LiCuIn4As2S4 (Pmn21)

LiCuIn4As2S4 was modelled from AgIn2AsS2 (I-4m2; itself a constructed crystal) by replacing Ag by Li, then making a 2 + 2 superlattice of Li and Cu (100) planes (on the ordered crystal's own axes).

How was it computed?
Structure relaxed by r2SCAN in the program VASP. Also run on that structure: the hybrid HSE06 (VASP). Relaxed separately: PBEsol (GPAW).

Computing times, on virtual CPUs of a shared AMD EPYC server
Method | k-points | One run
r2SCAN (VASP) | 5×3×1 | not given
PBEsol (GPAW) | 5×3×1 | 4.1 min on 6 CPUs
TPSSh (VASP) | 3×2×1 | not given
HSE06 (VASP) | 3×2×1 | not given
One run is the wall time to compute the 24-atom cell from scratch, at fixed geometry with those k-points, plus any analysis of its bands, orbitals and charges, which differs between methods.

The formation energy's elemental references include the S8 molecule. Optical values are for the mean permittivity over polarisations, from direct transitions, broadened by 0.1 eV or more, and lack excitons, local fields and phonons. They have a k-mesh of their own, which can leave them a few per cent off. For HSE06 they come from the transitions of r2SCAN, all moved by the difference between the direct gaps, which can jump by a few tenths of an eV where that gap changes its k-point or its bands. The onset of absorption is not the band gap. In tests on known crystals, it was typically 23% too low in PBEsol and 8% too low in r2SCAN, but 9% too high with the hybrid HSE06.

What does the calculation predict?
Band gap (eV): r2SCAN gives 0.26, HSE06 gives 1.04, PBEsol gives 0.00
Formation energy (eV/atom): r2SCAN gives −0.696, PBEsol gives −0.527
Volume per atom (Å³): r2SCAN gives 24.00, PBEsol gives 23.63
Onset of strong absorption (10 per μm), in eV: HSE06 gives 2.39

The r2SCAN gap is so narrow that the bands may be crossed or inverted.

What is known of its stability?
At 0 K, the machine-learned potential PET-OMat-S finds no imaginary vibration in a supercell of 48 atoms.

Where are the atoms?
data_LiCuIn4As2S4
_symmetry_space_group_name_H-M 'Pmn21'
_symmetry_Int_Tables_number 31
_cell_length_a 4.124
_cell_length_b 8.266
_cell_length_c 16.893
_cell_angle_alpha 90
_cell_angle_beta 90
_cell_angle_gamma 90
loop_
_atom_site_label
_atom_site_fract_x
_atom_site_fract_y
_atom_site_fract_z
S1 0 0.3848 0.07
S2 0 0.8662 0.0721
S3 0 0.3733 0.4315
S4 0 0.8762 0.4263
As1 0 0.3771 0.7516
As2 0 0.8733 0.7484
Cu1 0 0.6274 0.9998
Li1 0 0.1239 0
In1 0 0.6226 0.3448
In2 0 0.1271 0.3424
In3 0 0.6218 0.6555
In4 0 0.1285 0.6578